Relaxed structures from a DFT study of Bi on N's site in free-standing monolayer h-BN

They can include metastable forms and reference structures, such as a clean host or a free molecule. Learned potentials proposed many of the starting structures, and made any amorphous part.

A slab (B81BiN80, charge -1, net moment 1 μB), relaxed in HSE06:
162
Lattice="22.4557 0 0 -11.2278 19.4472 0 0 0 16" pbc="T T F"
B 9.978 0 6.631
B 12.478 0 6.633
N 9.979 1.44 6.639
N 12.477 1.44 6.64
B 11.228 2.159 6.641
N 11.228 3.601 6.647
N -3.742 12.245 6.638
N -1.247 12.244 6.627
N 1.248 12.244 6.628
N 3.743 12.245 6.641
B -2.495 12.965 6.627
B 0 12.964 6.621
B 2.495 12.965 6.629
N -2.495 14.406 6.62
N 0 14.405 6.609
N 2.495 14.406 6.623
B -3.744 15.127 6.641
B -1.248 15.126 6.613
B 1.248 15.126 6.614
B 3.744 15.127 6.645
N -1.248 16.566 6.613
N 1.248 16.566 6.614
B -2.497 17.287 6.634
B 0 17.287 6.614
B 2.498 17.287 6.637
N -2.497 18.727 6.641
N 0 18.727 6.618
N 2.497 18.727 6.644
B 7.479 -0.001 6.685
B 14.977 -0.001 6.689
N 7.481 1.44 6.694
N 14.975 1.44 6.697
B 8.727 2.159 6.666
B 13.729 2.159 6.668
N 8.73 3.6 6.671
N 13.726 3.6 6.673
B 7.477 4.318 6.705
B 9.978 4.319 6.658
B 12.478 4.319 6.659
B 14.979 4.318 6.707
N 7.482 5.761 6.696
N 9.979 5.761 6.661
N 12.477 5.761 6.662
N 14.974 5.761 6.697
B 6.23 6.478 6.714
B 8.729 6.48 6.674
B 11.228 6.481 6.661
B 13.727 6.48 6.675
B 16.226 6.478 6.715
N -3.74 7.92 6.715
N -1.246 7.921 6.746
N 1.246 7.921 6.746
N 3.74 7.92 6.715
N 6.235 7.921 6.688
N 8.731 7.923 6.671
N 11.228 7.923 6.665
N 13.724 7.923 6.67
N 16.221 7.921 6.688
B -4.985 8.64 6.688
B -2.491 8.638 6.707
B 0 8.639 6.721
B 2.491 8.638 6.708
B 4.985 8.64 6.689
B 7.482 8.642 6.675
B 9.979 8.644 6.669
B 12.477 8.644 6.669
B 14.974 8.642 6.674
N -4.989 10.083 6.663
N -2.494 10.083 6.664
N 0 10.083 6.669
N 2.494 10.083 6.666
N 4.989 10.083 6.666
N 7.484 10.084 6.67
N 9.98 10.085 6.677
N 12.476 10.085 6.676
N 14.971 10.084 6.668
B -6.236 10.805 6.663
B -3.741 10.803 6.654
B -1.247 10.802 6.653
B 1.247 10.802 6.653
B 3.741 10.803 6.656
B 6.236 10.805 6.666
B 8.732 10.808 6.679
B 11.228 10.809 6.686
B 13.724 10.808 6.677
N -6.238 12.246 6.662
N 6.238 12.246 6.665
N 8.733 12.247 6.694
N 11.228 12.248 6.71
N 13.723 12.248 6.691
B -7.486 12.971 6.686
B -4.99 12.967 6.65
B 4.991 12.967 6.654
B 7.486 12.971 6.69
B 9.981 12.974 6.723
B 12.475 12.974 6.722
N -7.486 14.409 6.71
N -4.991 14.407 6.655
N 4.991 14.407 6.66
N 7.486 14.409 6.715
B -6.24 15.132 6.697
B 6.24 15.132 6.702
N -6.239 16.569 6.731
N -3.743 16.567 6.651
N 3.743 16.567 6.655
N 6.239 16.569 6.737
B -4.994 17.289 6.703
B 4.994 17.289 6.708
N -4.993 18.727 6.725
N 4.993 18.727 6.731
B 4.981 0 6.822
B 17.475 0 6.829
N 4.986 1.439 6.831
N 17.47 1.439 6.837
B 6.226 2.157 6.757
B 16.23 2.157 6.762
N 6.233 3.599 6.755
N 16.222 3.599 6.759
B 4.977 4.314 6.816
B 17.479 4.314 6.82
N -2.491 5.759 6.846
N 2.491 5.759 6.844
N 4.986 5.759 6.764
N 17.47 5.76 6.766
B -3.733 6.475 6.773
B -1.242 6.475 6.839
B 1.242 6.475 6.838
B 3.733 6.474 6.772
N 9.981 14.41 6.771
N 12.475 14.41 6.769
B -8.735 15.138 6.77
B 8.735 15.138 6.774
B 11.228 15.141 6.826
N -8.733 16.571 6.839
N 8.733 16.571 6.844
B -7.489 17.295 6.827
B 7.489 17.295 6.833
N 3.741 3.6 6.936
N 18.715 3.6 6.941
N 0 5.761 6.921
N 11.228 16.569 6.941
N -7.486 18.728 6.909
N 7.486 18.728 6.915
B 3.729 2.152 6.975
B 18.727 2.152 6.982
B -2.481 4.314 6.984
B 2.48 4.313 6.981
B -9.98 17.303 6.98
B 9.98 17.304 6.983
B 2.492 0.002 7.117
B 19.964 0.002 7.123
B 0 4.317 7.125
N 2.507 1.439 7.192
N 19.949 1.439 7.199
N -1.252 3.612 7.199
N 1.252 3.611 7.196
N -9.973 18.719 7.193
N 9.974 18.719 7.196
B 1.315 2.198 7.596
B 21.14 2.2 7.601
B 11.229 19.371 7.595
Bi 0.003 1.439 9.391

A slab (B81BiN80, charge -2), relaxed in r2SCAN+rVV10:
162
Lattice="22.4948 0 0 -11.2474 19.4811 0 0 0 16" pbc="T T F"
B 9.996 0 6.644
B 12.499 0 6.644
N 9.997 1.443 6.637
N 12.499 1.443 6.636
B 11.248 2.164 6.626
N 8.747 3.607 6.645
N 11.248 3.607 6.612
N 13.749 3.607 6.644
B 9.997 4.328 6.616
B 12.499 4.328 6.615
N 9.997 5.772 6.601
N 12.498 5.772 6.6
B 8.747 6.493 6.614
B 11.248 6.493 6.591
B 13.749 6.493 6.612
N 6.247 7.936 6.644
N 8.747 7.937 6.6
N 11.248 7.937 6.584
N 13.748 7.937 6.599
N 16.248 7.936 6.642
B 7.497 8.658 6.614
B 9.998 8.659 6.59
B 12.498 8.659 6.589
B 14.998 8.658 6.613
N -4.998 10.1 6.634
N 4.998 10.1 6.636
N 7.498 10.102 6.609
N 9.998 10.102 6.597
N 12.498 10.102 6.597
N 14.997 10.102 6.608
B -6.248 10.823 6.622
B -3.748 10.821 6.642
B 3.748 10.821 6.643
B 6.248 10.823 6.623
B 8.748 10.824 6.612
B 11.248 10.825 6.609
B 13.747 10.824 6.611
N -6.249 12.267 6.633
N -3.749 12.266 6.633
N -1.249 12.265 6.638
N 1.25 12.265 6.638
N 3.75 12.266 6.634
N 6.249 12.267 6.634
N 8.748 12.268 6.639
N 11.248 12.268 6.646
N 13.747 12.268 6.639
B -4.999 12.989 6.641
B -2.499 12.987 6.635
B 0 12.987 6.633
B 2.5 12.987 6.635
B 5 12.989 6.641
N -2.5 14.431 6.637
N 0 14.43 6.627
N 2.501 14.431 6.637
B -1.25 15.152 6.633
B 1.251 15.152 6.633
N -1.25 16.596 6.638
N 1.251 16.596 6.637
B 0 17.317 6.635
N 0 18.76 6.635
B 7.494 0 6.718
B 15.001 0 6.717
N 7.496 1.443 6.711
N 14.999 1.443 6.709
B 8.746 2.164 6.661
B 13.749 2.164 6.66
B 7.496 4.328 6.68
B 14.999 4.328 6.678
N 7.497 5.771 6.652
N 14.999 5.771 6.65
B 6.247 6.492 6.68
B 16.249 6.492 6.678
N -3.747 7.935 6.71
N 3.748 7.935 6.711
B -4.997 8.657 6.659
B -2.497 8.654 6.718
B 2.497 8.654 6.719
B 4.997 8.657 6.66
N -2.498 10.098 6.668
N 0 10.098 6.687
N 2.499 10.098 6.669
B -1.249 10.821 6.663
B 1.25 10.821 6.663
B -7.498 12.99 6.655
B 7.499 12.99 6.656
B 9.998 12.99 6.673
B 12.497 12.991 6.673
N -7.499 14.433 6.705
N -5.001 14.433 6.665
N 5.001 14.433 6.665
N 7.5 14.433 6.705
N 9.998 14.432 6.748
N 12.497 14.432 6.747
B -6.251 15.156 6.714
B -3.75 15.154 6.661
B 3.751 15.154 6.661
B 6.251 15.156 6.714
N -3.752 16.597 6.685
N 3.752 16.597 6.685
B -2.501 17.317 6.662
B 2.502 17.317 6.662
B 5.002 17.318 6.749
N -2.502 18.76 6.668
N 2.503 18.76 6.667
B 6.247 2.164 6.779
B 16.248 2.164 6.777
N 6.247 3.607 6.755
N 16.248 3.607 6.753
B 4.998 4.328 6.825
B 17.498 4.328 6.823
N 4.998 5.771 6.755
N 17.497 5.771 6.753
B -3.748 6.492 6.778
B 3.748 6.492 6.78
N -1.248 7.931 6.782
N 1.248 7.931 6.783
B 0 8.654 6.753
B -8.748 15.154 6.773
B 8.749 15.154 6.773
B 11.248 15.154 6.817
N -6.252 16.599 6.778
N 6.253 16.599 6.778
B -5.002 17.319 6.75
N -5.004 18.761 6.78
N 5.005 18.761 6.779
B 4.994 0.001 6.893
B 17.501 0.001 6.892
N 5.001 1.443 6.888
N 17.494 1.443 6.886
N -2.5 5.774 6.888
N 2.501 5.774 6.89
B -1.247 6.489 6.895
B 1.248 6.489 6.896
N -8.747 16.593 6.883
N 8.748 16.593 6.883
B -7.501 17.321 6.891
B 7.502 17.321 6.89
N 3.756 3.611 6.984
N 18.74 3.611 6.982
N 0 5.764 7.011
N 11.248 16.588 6.976
B -9.992 17.305 7.046
B 9.992 17.305 7.046
N -7.505 18.763 7.007
N 7.505 18.763 7.006
B 3.762 2.165 7.052
B 18.733 2.165 7.05
B -2.506 4.34 7.052
B 2.507 4.34 7.053
N 2.537 1.451 7.344
N 19.958 1.451 7.342
N -1.275 3.636 7.345
N 1.276 3.636 7.346
B 0 4.336 7.27
N -9.986 18.723 7.34
N 9.986 18.723 7.339
B -8.741 19.477 7.266
B 8.742 19.477 7.265
B 1.421 2.263 7.779
B 21.074 2.263 7.778
B 11.248 19.283 7.774
Bi 0 1.44 9.416

A slab (B81BiN80, charge -2), relaxed in r2SCAN+rVV10:
162
Lattice="22.4948 0 0 -11.2474 19.4811 0 0 0 16" pbc="T T F"
N 7.502 1.434 6.627
N 9.999 1.44 6.643
B 8.742 2.159 6.645
B -4.99 12.98 6.642
N -7.488 14.433 6.64
N -4.981 14.418 6.615
N -2.482 14.418 6.631
B -6.233 15.144 6.618
B -3.732 15.141 6.612
B -1.234 15.143 6.644
N -6.219 16.577 6.602
N -3.725 16.581 6.595
N -1.23 16.586 6.628
B -7.471 17.304 6.631
B -4.977 17.304 6.594
B -2.481 17.308 6.608
N -7.445 18.729 6.629
N -4.968 18.743 6.595
N -2.48 18.75 6.607
B -6.224 19.464 6.623
B -3.734 19.472 6.608
B -1.239 19.477 6.633
B 12.507 0.001 6.687
N 2.508 1.386 6.743
N 5.003 1.421 6.651
N 12.496 1.445 6.693
B 3.718 2.121 6.716
B 6.236 2.147 6.653
B 11.245 2.166 6.673
B 13.745 2.17 6.738
N 3.711 3.566 6.741
N 6.228 3.592 6.685
N 8.735 3.604 6.667
N 11.236 3.61 6.685
N 13.734 3.614 6.743
B 4.952 4.293 6.725
B 7.472 4.317 6.687
B 9.982 4.329 6.683
B 12.485 4.334 6.714
N 4.97 5.744 6.744
N 7.478 5.764 6.71
N 9.981 5.774 6.699
N 12.481 5.779 6.718
B 6.217 6.473 6.735
B 8.726 6.491 6.711
B 11.23 6.5 6.709
B 13.732 6.502 6.737
N 6.231 7.924 6.748
N 8.732 7.939 6.725
N 11.233 7.946 6.714
N 13.733 7.947 6.721
N 16.234 7.945 6.748
B 7.48 8.656 6.742
B 9.982 8.668 6.722
B 12.484 8.67 6.713
B 14.986 8.667 6.72
B 17.491 8.658 6.745
N -5.001 10.101 6.701
N -2.497 10.09 6.724
N 0.002 10.083 6.748
N 9.988 10.114 6.729
N 12.487 10.115 6.706
N 14.989 10.11 6.694
B -6.251 10.825 6.683
B -3.745 10.813 6.694
B -1.244 10.807 6.721
B 1.252 10.805 6.745
B 8.741 10.84 6.745
B 11.239 10.844 6.718
B 13.739 10.838 6.693
N -6.245 12.266 6.654
N -3.739 12.256 6.659
N -1.239 12.253 6.687
N 1.259 12.254 6.723
N 11.244 12.288 6.72
N 13.744 12.28 6.68
B -7.496 12.995 6.657
B -2.488 12.975 6.659
B 0.011 12.976 6.695
B 2.509 12.982 6.734
B 10 13.026 6.742
B 12.495 13.017 6.701
N 0.016 14.421 6.673
N 2.514 14.428 6.722
N 12.5 14.457 6.701
B 1.265 15.148 6.693
B -8.739 15.172 6.668
B 3.765 15.159 6.742
B 11.256 15.212 6.739
N -8.727 16.603 6.665
N 1.266 16.592 6.683
N 3.765 16.602 6.743
B 0.016 17.313 6.654
B 2.516 17.32 6.715
B -9.975 17.368 6.735
N 0.013 18.756 6.651
N 2.51 18.763 6.717
B -8.693 19.449 6.7
B 15.009 0.008 6.768
N 14.992 1.451 6.778
N 1.154 3.466 6.849
B 2.407 4.214 6.796
B 14.984 4.337 6.793
N 2.454 5.699 6.8
N 14.98 5.782 6.776
B 1.221 6.439 6.829
B 3.703 6.437 6.774
B 16.233 6.501 6.796
N -3.758 7.936 6.784
N -1.256 7.918 6.812
N 1.237 7.902 6.791
N 3.727 7.9 6.773
B -2.5 8.643 6.775
B -0.004 8.631 6.786
B 2.484 8.626 6.776
B 4.976 8.635 6.763
N 2.497 10.082 6.761
N 4.992 10.09 6.764
N 7.491 10.106 6.751
B 3.746 10.811 6.761
B 6.242 10.827 6.761
N 3.756 12.262 6.753
N 6.255 12.277 6.764
N 8.75 12.288 6.752
B 5.007 12.996 6.76
B 7.507 13.019 6.765
N 5.014 14.442 6.759
N 7.519 14.468 6.774
N 10.008 14.47 6.753
B 6.268 15.182 6.774
B 8.774 15.221 6.778
N 6.272 16.624 6.788
N 11.264 16.649 6.757
N 8.789 16.671 6.802
B 5.02 17.334 6.781
B 7.531 17.368 6.827
B 10.051 17.456 6.802
N -9.942 18.782 6.766
N 5.012 18.774 6.806
B 17.517 0.022 6.884
B 0.161 0.259 6.906
N 17.485 1.462 6.919
B 1.11 1.899 6.873
B 16.243 2.175 6.854
N 16.227 3.619 6.864
B 17.479 4.339 6.942
N -0.024 5.725 6.905
N -2.52 5.772 6.924
N 17.476 5.783 6.867
B -1.258 6.464 6.89
B 18.735 6.491 6.859
N 7.525 18.803 6.901
N 10.071 18.914 6.853
B 20.04 0.066 7.033
B -0.035 4.256 7.035
B 18.732 2.183 7.093
N 18.709 3.629 7.09
B 19.973 4.331 7.096
N 19.959 1.482 7.297
N -1.301 3.618 7.3
B 21.102 2.245 7.793
Bi 0.075 1.381 9.406

A slab (B81BiN80, charge -2), relaxed in HSE06:
162
Lattice="22.4557 0 0 -11.2278 19.4472 0 0 0 16" pbc="T T F"
B 11.228 2.16 6.641
N 11.228 3.601 6.619
B 9.98 4.321 6.619
B 12.476 4.321 6.619
N 9.98 5.761 6.598
N 12.476 5.761 6.599
B 8.732 6.482 6.611
B 11.228 6.482 6.588
B 13.724 6.482 6.612
N 6.236 7.922 6.647
N 8.732 7.923 6.596
N 11.228 7.923 6.579
N 13.724 7.923 6.597
N 16.22 7.922 6.649
B 7.484 8.643 6.615
B 9.98 8.643 6.586
B 12.476 8.643 6.587
B 14.972 8.643 6.616
N 7.485 10.084 6.613
N 9.98 10.085 6.595
N 12.476 10.085 6.596
N 14.971 10.084 6.615
B -6.237 10.804 6.636
B 6.237 10.804 6.635
B 8.733 10.805 6.614
B 11.228 10.806 6.609
B 13.723 10.805 6.615
N 8.733 12.246 6.646
N 11.228 12.247 6.648
N 13.723 12.246 6.647
B 7.481 0 6.743
B 9.979 0 6.672
B 12.477 0 6.672
B 14.975 0 6.744
N 7.483 1.44 6.727
N 9.979 1.44 6.656
N 12.477 1.44 6.657
N 14.973 1.44 6.729
B 8.731 2.16 6.675
B 13.725 2.16 6.676
N 8.731 3.601 6.651
N 13.725 3.601 6.652
B 7.483 4.321 6.682
B 14.973 4.321 6.684
N 7.484 5.761 6.651
N 14.972 5.761 6.653
B 6.236 6.481 6.68
B 16.22 6.481 6.683
N -3.741 7.921 6.725
N 3.742 7.921 6.723
B -4.989 8.642 6.672
B -2.493 8.639 6.74
B 2.493 8.639 6.738
B 4.989 8.642 6.67
N -4.989 10.083 6.652
N -2.494 10.08 6.695
N 0 10.08 6.718
N 2.494 10.08 6.694
N 4.99 10.083 6.65
B -3.741 10.803 6.668
B -1.247 10.802 6.695
B 1.247 10.802 6.695
B 3.742 10.803 6.666
N -6.238 12.246 6.651
N -3.743 12.244 6.663
N -1.247 12.243 6.675
N 1.248 12.243 6.675
N 3.743 12.244 6.662
N 6.238 12.246 6.65
B -7.485 12.967 6.67
B -4.991 12.966 6.668
B -2.495 12.965 6.671
B 0 12.964 6.673
B 2.495 12.965 6.67
B 4.991 12.966 6.667
B 7.486 12.967 6.67
B 9.981 12.967 6.679
B 12.475 12.967 6.679
N -7.486 14.407 6.724
N -4.992 14.408 6.696
N -2.496 14.406 6.676
N 0 14.405 6.669
N 2.496 14.406 6.676
N 4.993 14.408 6.695
N 7.486 14.407 6.724
B -6.24 15.129 6.74
B -3.744 15.127 6.697
B -1.248 15.126 6.674
B 1.248 15.126 6.674
B 3.744 15.127 6.697
B 6.24 15.129 6.74
N -3.746 16.568 6.721
N -1.248 16.567 6.678
N 1.249 16.567 6.678
N 3.746 16.568 6.721
B -2.497 17.287 6.699
B 0 17.287 6.674
B 2.497 17.287 6.699
N -2.498 18.728 6.699
N 0 18.727 6.667
N 2.499 18.728 6.699
B 6.238 2.161 6.791
B 16.219 2.161 6.793
N 6.237 3.601 6.76
N 16.219 3.601 6.762
B 4.99 4.321 6.83
B 17.466 4.321 6.832
N 4.989 5.761 6.758
N 17.467 5.761 6.761
B -3.742 6.482 6.791
B 3.742 6.482 6.789
N -1.246 7.917 6.805
N 1.246 7.917 6.804
B 0 8.639 6.778
N 9.981 14.407 6.757
N 12.475 14.407 6.757
B -8.733 15.126 6.789
B 8.733 15.126 6.789
B 11.228 15.126 6.828
N -6.242 16.571 6.806
N 6.243 16.571 6.806
B -4.993 17.288 6.781
B 4.993 17.288 6.781
N -4.996 18.729 6.808
N 4.997 18.729 6.809
B 4.986 0.001 6.918
B 17.47 0.001 6.919
N 4.993 1.441 6.905
N 17.463 1.441 6.907
N -2.497 5.764 6.905
N 2.497 5.764 6.904
B -1.246 6.478 6.917
B 1.246 6.478 6.916
N -8.732 16.563 6.904
N 8.732 16.563 6.904
B -7.488 17.29 6.917
B 7.489 17.29 6.917
N 3.75 3.605 6.993
N 18.707 3.605 6.995
N 0 5.753 7.035
N 11.228 16.558 6.992
N -7.493 18.731 7.036
N 7.493 18.731 7.037
B 3.759 2.163 7.069
B 18.697 2.163 7.07
B -2.505 4.334 7.07
B 2.505 4.334 7.068
B -9.974 17.272 7.068
B 9.974 17.272 7.068
B 0 4.329 7.296
B -8.726 19.443 7.296
B 8.726 19.443 7.296
N 2.537 1.451 7.372
N 19.919 1.451 7.372
N -1.277 3.632 7.372
N 1.278 3.632 7.371
N -9.968 18.686 7.371
N 9.969 18.686 7.371
B 1.429 2.265 7.806
B 21.028 2.265 7.807
B 11.228 19.238 7.805
Bi 0.001 1.44 9.421

A slab (B81BiN80, charge +2), relaxed in HSE06:
162
Lattice="22.4557 0 0 -11.2278 19.4472 0 0 0 16" pbc="T T F"
B 12.467 0 6.699
B 14.955 0 6.695
N 9.982 1.441 6.733
N 12.474 1.442 6.703
N 14.967 1.442 6.736
B 11.228 2.164 6.711
B 13.715 2.165 6.733
N 8.741 3.605 6.724
N 11.233 3.604 6.715
B 7.502 4.331 6.746
B 9.989 4.328 6.713
N 7.495 5.768 6.723
N 9.988 5.767 6.719
B 8.744 6.489 6.716
N 6.245 7.928 6.733
N 8.741 7.928 6.726
B 7.495 8.648 6.724
N 4.992 10.085 6.746
N 7.49 10.087 6.732
B 6.241 10.803 6.728
N 3.739 12.24 6.743
N 6.238 12.243 6.723
B 4.987 12.958 6.714
N 2.489 14.401 6.729
N 4.987 14.401 6.693
B 3.734 15.118 6.692
B 6.23 15.112 6.709
N 1.24 16.563 6.724
N 3.737 16.563 6.672
N 6.233 16.56 6.7
B 2.485 17.283 6.686
B 4.977 17.279 6.678
N -0.006 18.726 6.731
N 2.49 18.726 6.681
N 4.983 18.726 6.692
B 9.978 0.001 6.764
N 7.492 1.443 6.829
N 17.455 1.439 6.825
B 8.742 2.166 6.755
B 16.196 2.166 6.816
N 6.251 3.607 6.816
N 13.727 3.604 6.775
B 12.477 4.327 6.755
N 5.002 5.771 6.82
N 12.482 5.765 6.789
B 6.254 6.493 6.75
B 11.234 6.487 6.763
N 3.748 7.927 6.836
N 11.235 7.927 6.797
B 4.999 8.649 6.765
B 9.988 8.646 6.771
N 2.493 10.078 6.849
N 9.986 10.088 6.805
B 3.742 10.801 6.775
B 8.738 10.803 6.774
N 1.243 12.238 6.84
N 8.737 12.247 6.799
B 2.489 12.959 6.767
B 7.485 12.955 6.755
N -0.007 14.401 6.832
N 7.484 14.401 6.757
B 1.239 15.121 6.757
B 8.726 15.104 6.836
N -1.256 16.565 6.836
N 8.726 16.557 6.84
B -0.008 17.284 6.76
B 7.468 17.264 6.762
N -2.501 18.728 6.842
N 7.471 18.718 6.784
B 6.21 19.443 6.754
B 7.489 0.004 6.892
B 6.263 2.172 6.874
N 16.222 3.601 6.901
B 5.022 4.34 6.88
B 14.965 4.326 6.861
N 14.975 5.762 6.918
B 3.765 6.499 6.88
B 13.723 6.486 6.87
N 13.727 7.924 6.914
B 2.501 8.645 6.898
B 12.479 8.645 6.875
N 12.478 10.086 6.923
B 1.246 10.8 6.892
B 11.231 10.802 6.886
N 11.229 12.248 6.94
B -0.005 12.961 6.878
B 9.981 12.957 6.885
N 9.981 14.408 6.924
B -1.254 15.123 6.876
B -2.499 17.287 6.888
B 8.68 19.416 6.919
N 5.01 1.449 7.01
N 19.932 1.418 7.009
B 18.662 2.166 6.97
N 3.773 3.619 7.044
B 17.451 4.325 7.037
N 2.512 5.775 7.015
B 16.212 6.484 7.018
N 1.251 7.914 7.019
N 16.22 7.919 7.046
B 14.969 8.644 6.996
N -0.001 10.073 6.989
N 14.97 10.084 7.032
B -1.249 10.8 7.015
B 13.723 10.803 7.004
N -1.252 12.238 6.964
B -2.499 12.963 6.998
B 12.474 12.959 7.037
N -2.502 14.405 6.964
B -3.747 15.126 7.016
N -3.752 16.57 6.989
B 9.959 17.239 6.982
N -4.995 18.734 7.017
N 9.946 18.714 7.015
B 5.006 0.013 7.096
B 3.807 2.192 7.137
N 18.717 3.589 7.128
B 2.554 4.362 7.14
N 17.468 5.754 7.094
B 1.266 6.49 7.099
N -3.739 7.91 7.149
B -2.495 8.639 7.135
B 0.004 8.641 7.058
B 17.463 8.64 7.097
N -4.991 10.079 7.094
N -2.495 10.074 7.085
B -3.744 10.801 7.083
B 16.216 10.803 7.076
N -6.242 12.247 7.099
N -3.747 12.242 7.061
N 13.72 12.248 7.06
B -4.993 12.965 7.086
B 14.967 12.964 7.108
N -4.998 14.41 7.089
N 12.47 14.411 7.114
B -6.241 15.127 7.142
B 11.223 15.111 7.057
N 11.219 16.576 7.142
B -4.99 17.291 7.059
B -1.243 6.48 7.239
B 18.707 6.478 7.176
N -1.243 7.906 7.154
N -7.495 14.414 7.161
B 13.717 15.122 7.19
N -6.25 16.579 7.159
B -7.484 17.292 7.244
B 19.937 4.32 7.308
N -2.487 5.739 7.282
N 0.012 5.742 7.257
N -8.748 16.585 7.291
B 12.463 17.268 7.315
N -7.496 18.748 7.257
B 2.535 0.037 7.416
B 21.035 2.163 7.358
B 0.052 4.337 7.416
B 11.145 19.296 7.357
N 2.566 1.477 7.452
N -1.217 3.548 7.483
N 1.314 3.645 7.453
N -10.011 18.781 7.484
B 1.489 2.3 7.817
Bi -0.056 1.42 9.328

A slab (B81BiN80, charge +2, net moment 2 μB), relaxed in HSE06:
162
Lattice="22.4557 0 0 -11.2278 19.4472 0 0 0 16" pbc="T T F"
B 9.983 0.002 6.702
B 12.473 0.002 6.701
N 9.981 1.442 6.695
N 12.475 1.442 6.694
B 8.74 2.165 6.714
B 11.228 2.164 6.684
B 13.716 2.165 6.712
N 8.734 3.603 6.702
N 11.228 3.603 6.675
N 13.722 3.603 6.7
B 7.496 4.328 6.728
B 9.984 4.325 6.677
B 12.472 4.325 6.676
B 14.96 4.328 6.725
N 7.487 5.763 6.707
N 9.981 5.763 6.667
N 12.475 5.763 6.666
N 14.968 5.763 6.704
B 6.248 6.489 6.728
B 8.738 6.485 6.676
B 11.228 6.484 6.659
B 13.718 6.485 6.674
B 16.208 6.489 6.725
N 6.24 7.923 6.702
N 8.734 7.923 6.667
N 11.228 7.923 6.656
N 13.722 7.923 6.665
N 16.216 7.923 6.699
B 4.997 8.648 6.714
B 7.49 8.644 6.677
B 9.982 8.642 6.659
B 12.474 8.642 6.658
B 14.966 8.644 6.675
B 17.459 8.648 6.712
N -4.992 10.083 6.693
N -2.496 10.082 6.722
N 0 10.081 6.738
N 2.496 10.082 6.723
N 4.992 10.083 6.695
N 7.486 10.083 6.675
N 9.981 10.083 6.666
N 12.475 10.083 6.665
N 14.969 10.083 6.673
B -3.745 10.805 6.7
B -1.249 10.806 6.718
B 1.249 10.806 6.719
B 3.745 10.805 6.702
B 6.24 10.802 6.685
B 8.734 10.799 6.677
B 11.228 10.798 6.675
B 13.721 10.799 6.675
B 16.215 10.802 6.683
N -6.239 12.243 6.693
N -3.744 12.244 6.694
N -1.248 12.243 6.699
N 1.248 12.243 6.7
N 3.744 12.244 6.695
N 6.239 12.243 6.694
N 8.734 12.243 6.7
N 11.228 12.242 6.705
N 13.722 12.243 6.699
B -4.991 12.962 6.7
B -2.496 12.964 6.696
B 0 12.965 6.695
B 2.496 12.964 6.696
B 4.991 12.962 6.701
B 7.485 12.956 6.713
B 9.98 12.952 6.726
B 12.476 12.952 6.726
B 14.971 12.956 6.712
N -4.992 14.405 6.723
N -2.496 14.405 6.7
N 0 14.405 6.692
N 2.496 14.405 6.699
N 4.992 14.405 6.722
B -3.741 15.123 6.719
B -1.247 15.125 6.696
B 1.247 15.125 6.695
B 3.741 15.123 6.718
N -3.745 16.567 6.738
N -1.248 16.567 6.7
N 1.248 16.567 6.699
N 3.745 16.567 6.737
B -2.492 17.286 6.719
B 0 17.287 6.696
B 2.493 17.286 6.718
N -2.496 18.729 6.724
N 0 18.728 6.695
N 2.496 18.729 6.722
B 7.494 0.002 6.763
B 14.962 0.002 6.76
N 7.488 1.442 6.758
N 14.968 1.442 6.755
B 6.257 2.167 6.811
B 16.199 2.167 6.808
N 6.241 3.603 6.789
N 16.215 3.603 6.786
B 5.012 4.334 6.838
B 17.444 4.334 6.834
N 4.994 5.764 6.789
N 17.462 5.764 6.786
B 3.758 6.496 6.811
B 18.698 6.496 6.808
N -3.745 7.924 6.755
N -1.249 7.921 6.812
N 1.249 7.921 6.813
N 3.745 7.924 6.758
B -2.501 8.65 6.761
B 2.501 8.65 6.763
B 0 8.651 6.787
N -7.486 14.402 6.756
N 7.486 14.402 6.756
N 9.981 14.401 6.787
N 12.475 14.401 6.787
B -6.235 15.117 6.761
B 6.235 15.117 6.761
B 8.729 15.105 6.809
B 11.228 15.101 6.835
B 13.727 15.105 6.809
N -6.239 16.566 6.813
N 6.24 16.566 6.811
B -4.984 17.283 6.788
B 4.984 17.283 6.786
N -4.991 18.729 6.814
N 4.991 18.729 6.811
B 5.009 -0.002 6.897
B 17.446 -0.002 6.894
N 4.998 1.442 6.903
N 17.457 1.442 6.9
N -2.5 5.769 6.901
N 2.5 5.769 6.903
B -1.256 6.5 6.895
B 1.256 6.5 6.896
N -8.73 16.558 6.902
N 8.73 16.558 6.901
B -7.474 17.271 6.896
B 7.474 17.271 6.894
B 3.791 2.176 7.004
B 18.664 2.176 7.001
N 3.75 3.606 6.959
N 18.706 3.605 6.956
B 2.533 4.356 7.003
B 19.923 4.356 7.001
N 0 5.764 6.973
N 11.228 16.558 6.957
B 9.969 17.237 7.001
B 12.487 17.237 7.002
N -7.483 18.726 6.973
N 7.483 18.726 6.971
B 0 4.364 7.123
B -8.696 19.426 7.124
B 8.696 19.426 7.122
N 2.516 1.434 7.184
N 19.94 1.434 7.182
N -1.252 3.623 7.183
N 1.252 3.623 7.184
N -9.964 18.712 7.183
N 9.964 18.712 7.182
B 1.423 2.262 7.382
B 21.032 2.262 7.381
B 11.228 19.244 7.381
Bi -0.001 1.44 9.344
